Relaxed structures from a DFT study of F on O's site next to Sn on Si's site in SiO2 (P3221)

They can include metastable forms, forms that only their symmetry keeps from distorting, and reference structures, such as a clean host or a free molecule. Many lattices were held, and may come from another functional. Learned potentials proposed many of the starting structures, and made any amorphous part.

A supercell with the defect (1 F, 95 O, 47 Si and 1 Sn atoms, charge +1), relaxed in r2SCAN:
144
Lattice="-12.2981 4.2602 0 -2.4596 -12.7805 0 7.3788 4.2602 10.8321" pbc="T T T"
Si -6.089 -10.507 0
Si -8.449 -6.254 0.01
Si -8.561 2.251 0.009
O -6.981 -5.984 0.617
O -2.213 -5.99 0.601
O -4.657 -1.798 0.624
O -12.033 2.474 0.621
O -7.104 2.479 0.649
O -4.629 -10.29 0.671
O -11.598 -5.817 0.699
Sn -13.43 -5.344 0.703
O -9.645 -1.773 0.75
O -12.102 -2.706 1.042
O -7.135 -2.482 1.132
O -9.572 1.712 1.15
O -9.336 -6.84 1.244
O -4.584 -6.75 1.209
O -2.196 -2.534 1.165
O -4.63 1.767 1.162
O -2.209 -11.018 1.411
Si -1.203 -6.532 1.717
Si -6.061 -6.524 1.833
Si -8.561 -2.267 1.845
Si -3.667 -2.308 1.795
Si -11.033 1.967 1.783
Si -6.091 1.987 1.809
Si -3.743 -10.814 1.91
Si -10.777 -6.565 1.897
O -1.751 -8.075 2.222
O -11.529 -7.91 2.365
O -6.599 -7.92 2.43
O -4.182 -3.697 2.44
O 0.722 -3.678 2.421
O -6.598 0.598 2.449
O -9.031 -3.675 2.482
O -1.792 0.573 2.493
O 1.341 -1.151 2.926
O -1.046 -5.552 2.968
O -6.028 -5.441 3.033
O -8.469 -1.155 3.014
O -3.633 -1.211 2.984
O -6.027 3.115 2.967
O -3.71 -9.645 3.052
O -10.756 -5.541 3.15
Si -10.022 4.27 3.538
Si -7.536 -8.53 3.603
Si -2.683 -8.542 3.598
Si -5.105 -4.264 3.643
Si -0.155 -4.331 3.606
Si -7.526 0.002 3.631
Si -9.885 -4.294 3.705
Si -2.705 -0.084 3.658
O -3.435 -7.254 4.157
O 1.362 1.182 4.171
O -8.452 -7.371 4.254
O -10.878 -3.173 4.303
O -1.132 -3.229 4.255
O -6.031 -3.108 4.277
O -3.615 1.07 4.312
O -8.45 1.169 4.256
O -1.639 -9.115 4.671
O 0.81 -4.926 4.748
O -4.122 3.62 4.749
O -9.1 3.684 4.718
O -4.16 -4.847 4.826
O -1.727 -0.716 4.774
O -6.581 -0.602 4.794
O -8.909 -4.837 4.868
Si 1.345 -6.283 5.44
Si -3.576 -6.223 5.419
Si -1.162 -2.086 5.408
Si -6.059 -1.981 5.442
Si -3.638 2.239 5.429
Si -8.524 2.333 5.374
Si 1.329 2.277 5.36
Si -8.481 -6.283 5.452
O -7.055 2.694 5.945
O 0.317 -1.827 5.998
O 2.783 2.509 6.006
O -7.015 -6.124 6.091
O -2.119 -5.983 6.058
O -4.578 -1.769 6.054
O -9.503 -1.75 6.088
O -2.172 2.458 6.064
O 0.313 1.813 6.52
O -4.554 -6.842 6.553
O 0.331 -6.764 6.601
O -2.131 -2.579 6.603
O -7.035 -2.454 6.645
O 2.807 -2.421 6.577
O -4.657 1.794 6.6
O -7.064 6.018 6.59
Si -6.142 2.097 7.136
Si -6.004 -6.612 7.242
Si -1.129 -6.504 7.232
Si -3.585 -2.269 7.227
Si 1.326 -2.247 7.193
Si -1.133 1.994 7.213
Si 3.764 2.015 7.2
Si -8.51 -2.246 7.266
O -6.86 0.736 7.617
O -1.684 -7.886 7.849
O -9.021 -3.635 7.9
O -4.145 -3.628 7.895
O 0.842 -3.642 7.85
O -1.579 0.589 7.869
O 3.215 0.646 7.852
O -4.073 4.804 7.925
O 1.33 -1.107 8.343
O 3.813 3.153 8.347
O -5.942 -5.467 8.389
O -1.057 -5.385 8.394
O -3.485 -1.144 8.377
O -6.063 3.126 8.38
O -1.08 3.119 8.375
O 3.819 -5.397 8.455
Si -7.649 0.168 8.897
Si 2.291 -8.507 9.027
Si -5.049 -4.301 9.031
Si -0.109 -4.237 9.016
Si -2.537 -0.015 9.024
Si 2.241 0.052 8.999
Si -5.103 4.243 9.042
Si -0.168 4.287 9.013
F -6.01 -3.17 9.647
O -1.037 -3.077 9.646
O 3.676 -3.011 9.6
O -3.474 1.162 9.614
O 1.293 1.208 9.604
O -6.036 5.415 9.638
O -1.119 5.442 9.627
O 1.36 -7.348 9.654
O -6.465 -0.152 9.957
O 0.806 -4.846 10.202
O -1.657 -0.618 10.241
O 3.14 -0.535 10.22
O 5.642 3.638 10.216
O 0.751 3.699 10.207
O -4.167 -4.853 10.252
O -4.251 3.596 10.262
Si 3.676 -1.931 10.807
Si -3.646 2.213 10.815
Si 6.176 2.247 10.829
Si 1.254 2.288 10.811
